Relaxed surfaces of TeRb2 (Fm-3m)

Miller indices refer to the conventional cell with roughly a = 8.4 Å. A slab's termination, or an adsorbate's site, needn't be the most stable one. Unless it was free, the lattice is the bulk crystal's, which may come from another functional.

A (111) slab (6 Rb and 3 Te atoms), relaxed in r2SCAN+rVV10:
9
Lattice="5.9932 0 0 -2.9966 5.1902 0 0 0 28.1335" pbc="T T F"
Rb 2.997 1.73 7.976
Te 0 0 9.136
Rb 0 3.46 10.407
Rb 0 0 12.834
Te 0 3.46 14.067
Rb 2.997 1.73 15.299
Rb 0 3.46 17.726
Te 2.997 1.73 18.997
Rb 0 0 20.158

A (110) slab (20 Rb and 10 Te atoms), relaxed in r2SCAN+rVV10:
30
Lattice="5.9932 0 0 0 16.9512 0 0 0 30.8829" pbc="T T F"
Rb 2.997 2.087 8.031
Rb 2.997 14.918 7.96
Te 0 0.032 8.132
Rb 0 6.155 10.9
Rb 0 10.793 10.876
Te 2.997 12.749 10.917
Te 2.997 4.208 11.038
Rb 0 14.898 11.04
Rb 0 2.075 11.076
Te 0 8.442 13.747
Rb 2.997 10.58 13.837
Rb 2.997 14.873 13.922
Rb 2.997 6.329 13.984
Te 0 0.035 14.079
Rb 2.997 2.133 14.072
Rb 0 10.581 16.811
Te 2.997 12.678 16.804
Rb 0 6.385 16.899
Rb 0 2.133 17.046
Rb 0 14.792 16.961
Te 2.997 4.271 17.136
Te 0 8.506 19.845
Rb 2.997 10.638 19.807
Rb 2.997 14.766 19.843
Rb 2.997 1.92 20.007
Rb 2.997 6.559 19.983
Te 0 16.916 19.966
Te 2.997 12.682 22.751
Rb 0 10.626 22.852
Rb 0 14.747 22.923

A (331) slab (16 Rb and 8 Te atoms), relaxed in r2SCAN+rVV10:
24
Lattice="5.9932 0 0 2.9966 13.0618 0 0 0 30.4833" pbc="T T F"
Rb 2.997 2.212 7.924
Te 5.993 0.2 8.541
Rb 5.993 11.329 8.884
Rb 5.993 6.772 9.909
Te 2.997 4.862 10.402
Rb 5.993 2.802 10.98
Rb 2.997 11.743 11.831
Te 5.993 9.643 12.201
Rb 2.997 7.61 12.776
Rb 2.997 3.419 13.787
Te 5.993 1.344 14.346
Rb 5.993 12.342 14.788
Rb 5.993 8.282 15.695
Te 2.997 6.218 16.137
Rb 5.993 4.143 16.696
Rb 2.997 13.014 17.708
Te 5.993 10.981 18.282
Rb 2.997 8.881 18.652
Rb 2.997 4.76 19.503
Te 5.993 2.7 20.081
Rb 2.997 0.79 20.575
Rb 5.993 9.295 21.599
Te 2.997 7.362 21.943
Rb 5.993 5.35 22.559

A (211) slab (36 Rb and 18 Te atoms), relaxed in r2SCAN+rVV10:
54
Lattice="11.9863 0 0 0 14.6802 0 0 0 31.4707" pbc="T T F"
Rb 0.012 3.072 7.906
Rb 11.983 10.822 7.968
Te 11.977 14.407 8.224
Rb 3.1 6.27 9.651
Rb 8.881 6.269 9.653
Rb 2.953 13.238 9.691
Rb 9.026 13.244 9.707
Te 2.848 9.742 9.897
Te 9.123 9.745 9.874
Te 0.003 4.809 11.075
Te 5.987 4.958 11.341
Rb 5.992 8.797 11.313
Rb 11.984 1.107 11.515
Rb 5.997 1.424 11.622
Rb 11.973 8.517 11.578
Rb 2.951 3.709 13.026
Rb 9.035 3.711 13.001
Te 3.065 14.676 13.112
Te 8.925 0.006 13.152
Rb 2.97 10.962 13.281
Rb 9.014 10.975 13.256
Rb 0.015 6.119 14.738
Rb 5.981 6.173 14.765
Rb 0.012 13.428 14.872
Rb 5.982 13.414 14.925
Te 6.011 9.797 14.989
Te 11.966 9.771 15.058
Te 9.01 4.909 16.412
Rb 3.008 1.266 16.546
Te 2.978 4.883 16.481
Rb 8.978 1.252 16.599
Rb 3.009 8.507 16.706
Rb 8.975 8.561 16.733
Rb 6.02 3.718 18.19
Rb 11.962 3.705 18.215
Te 0.065 14.674 18.319
Te 5.925 0.004 18.358
Rb 6.039 10.972 18.444
Rb 11.941 10.969 18.47
Rb 2.993 13.256 19.849
Rb 9.004 6.163 19.893
Rb 8.992 13.573 19.956
Te 3.003 9.722 20.13
Rb 2.998 5.883 20.158
Te 8.986 9.871 20.396
Te 6.142 4.938 21.574
Te 11.853 4.935 21.597
Rb 6.037 1.442 21.78
Rb 11.95 1.436 21.764
Rb 0.109 8.411 21.818
Rb 5.89 8.41 21.82
Te 8.999 0.273 23.247
Rb 8.993 3.858 23.502
Rb 8.977 11.608 23.564
